Relaxed structures: Fr2HCl

In Fr2HCl, one Fr atom in 14 was replaced by Cs or Ba. All runs used one cell of 28 atoms, in which the atoms and the lattice relaxed.

Fr2HCl (R-3m), relaxed in r2SCAN:
{"group": "R-3m", "cell": {"a": 4.829, "c": 23.973}, "sites": [["Cl", "3b", 0, 0, 0.5], ["Fr", "6c", 0, 0, 0.2581], ["H", "3a", 0, 0, 0]]}

Fr2HCl (R-3m), relaxed in PBEsol:
{"group": "R-3m", "cell": {"a": 4.738, "c": 23.525}, "sites": [["Cl", "3b", 0, 0, 0.5], ["Fr", "6c", 0, 0, 0.2582], ["H", "3a", 0, 0, 0]]}

Fr2HCl (R-3m), relaxed in r2SCAN+D3(BJ)-ATM:
{"group": "R-3m", "cell": {"a": 4.786, "c": 23.819}, "sites": [["Cl", "3b", 0, 0, 0.5], ["Fr", "6c", 0, 0, 0.2586], ["H", "3a", 0, 0, 0]]}

Cs substituting for Fr in Fr2HCl (R-3m), 1 in 14, relaxed in r2SCAN:
{"group": "R3", "cell": {"a": 12.762, "c": 23.924}, "sites": [["Cl", "3a", 0, 0, 0.4998], ["Cl", "9b", 0.0482, 0.2385, 0.1667], ["Cl", "9b", 0.1449, 0.7133, 0.4993], ["Cs", "3a", 0, 0, 0.7434], ["Fr", "3a", 0, 0, 0.2581], ["Fr", "9b", 0.047, 0.238, 0.9247], ["Fr", "9b", 0.0483, 0.2387, 0.4085], ["Fr", "9b", 0.142, 0.7129, 0.258], ["Fr", "9b", 0.143, 0.7148, 0.742], ["H", "3a", 0, 0, 0.9999], ["H", "9b", 0.0464, 0.2348, 0.6673], ["H", "9b", 0.143, 0.715, 0.9998]]}

Cs substituting for Fr in Fr2HCl (R-3m), 1 in 14, relaxed in PBEsol:
{"group": "R3", "cell": {"a": 12.523, "c": 23.491}, "sites": [["Cl", "3a", 0, 0, 0.4999], ["Cl", "9b", 0.0479, 0.2383, 0.1667], ["Cl", "9b", 0.1447, 0.7135, 0.4993], ["Cs", "3a", 0, 0, 0.743], ["Fr", "3a", 0, 0, 0.2582], ["Fr", "9b", 0.0472, 0.238, 0.9249], ["Fr", "9b", 0.048, 0.2384, 0.4084], ["Fr", "9b", 0.1422, 0.7134, 0.2581], ["Fr", "9b", 0.1429, 0.7145, 0.7418], ["H", "3a", 0, 0, 0.9999], ["H", "9b", 0.0467, 0.2352, 0.6673], ["H", "9b", 0.1429, 0.7147, 0.9999]]}

Cs substituting for Fr in Fr2HCl (R-3m), 1 in 14, relaxed in r2SCAN+D3(BJ)-ATM:
{"group": "R3", "cell": {"a": 12.647, "c": 23.776}, "sites": [["Cl", "3a", 0, 0, 0.5001], ["Cl", "9b", 0.0466, 0.8117, 0.1675], ["Cl", "9b", 0.143, 0.4284, 0.5], ["Cs", "3a", 0, 0, 0.2575], ["Fr", "3a", 0, 0, 0.7413], ["Fr", "9b", 0.0466, 0.8086, 0.4082], ["Fr", "9b", 0.0479, 0.8096, 0.9253], ["Fr", "9b", 0.1423, 0.4286, 0.7414], ["Fr", "9b", 0.143, 0.4282, 0.2587], ["H", "3a", 0, 0, 0.0001], ["H", "9b", 0.0482, 0.8097, 0.6668], ["H", "9b", 0.1451, 0.432, 0.9993]]}

Ba substituting for Fr in Fr2HCl (R-3m), 1 in 14, spin-polarized, relaxed in r2SCAN:
{"group": "R3", "cell": {"a": 12.621, "c": 24.338}, "sites": [["Ba", "3a", 0, 0, 0.2554], ["Cl", "3a", 0, 0, 0.5023], ["Cl", "9b", 0.041, 0.8268, 0.1743], ["Cl", "9b", 0.1448, 0.4261, 0.5013], ["Fr", "3a", 0, 0, 0.7433], ["Fr", "9b", 0.0402, 0.8052, 0.4101], ["Fr", "9b", 0.0491, 0.8115, 0.926], ["Fr", "9b", 0.1425, 0.4266, 0.7436], ["Fr", "9b", 0.1448, 0.4285, 0.2597], ["H", "3a", 0, 0, 0.0015], ["H", "9b", 0.0512, 0.8104, 0.6679], ["H", "9b", 0.1758, 0.4736, 0.9829]]}

Ba substituting for Fr in Fr2HCl (R-3m), 1 in 14, spin-polarized, relaxed in PBEsol:
{"group": "R3", "cell": {"a": 12.34, "c": 23.876}, "sites": [["Ba", "3a", 0, 0, 0.256], ["Cl", "3a", 0, 0, 0.5016], ["Cl", "9b", 0.0393, 0.8256, 0.1735], ["Cl", "9b", 0.1437, 0.4248, 0.5009], ["Fr", "3a", 0, 0, 0.7425], ["Fr", "9b", 0.0398, 0.8041, 0.4094], ["Fr", "9b", 0.048, 0.8111, 0.926], ["Fr", "9b", 0.1407, 0.4276, 0.7426], ["Fr", "9b", 0.1455, 0.4283, 0.2598], ["H", "3a", 0, 0, 0.0019], ["H", "9b", 0.0526, 0.8113, 0.6685], ["H", "9b", 0.1727, 0.471, 0.9854]]}

Ba substituting for Fr in Fr2HCl (R-3m), 1 in 14, spin-polarized, relaxed in r2SCAN+D3(BJ)-ATM:
{"group": "R3", "cell": {"a": 12.482, "c": 24.187}, "sites": [["Ba", "3a", 0, 0, 0.7437], ["Cl", "3a", 0, 0, 0.4982], ["Cl", "9b", 0.0521, 0.2412, 0.1656], ["Cl", "9b", 0.1595, 0.707, 0.4929], ["Fr", "3a", 0, 0, 0.2574], ["Fr", "9b", 0.0476, 0.24, 0.9242], ["Fr", "9b", 0.0499, 0.2379, 0.4065], ["Fr", "9b", 0.1373, 0.7063, 0.257], ["Fr", "9b", 0.145, 0.7155, 0.7403], ["H", "3a", 0, 0, 0.9983], ["H", "9b", 0.0353, 0.1946, 0.6822], ["H", "9b", 0.1437, 0.7181, 0.9988]]}
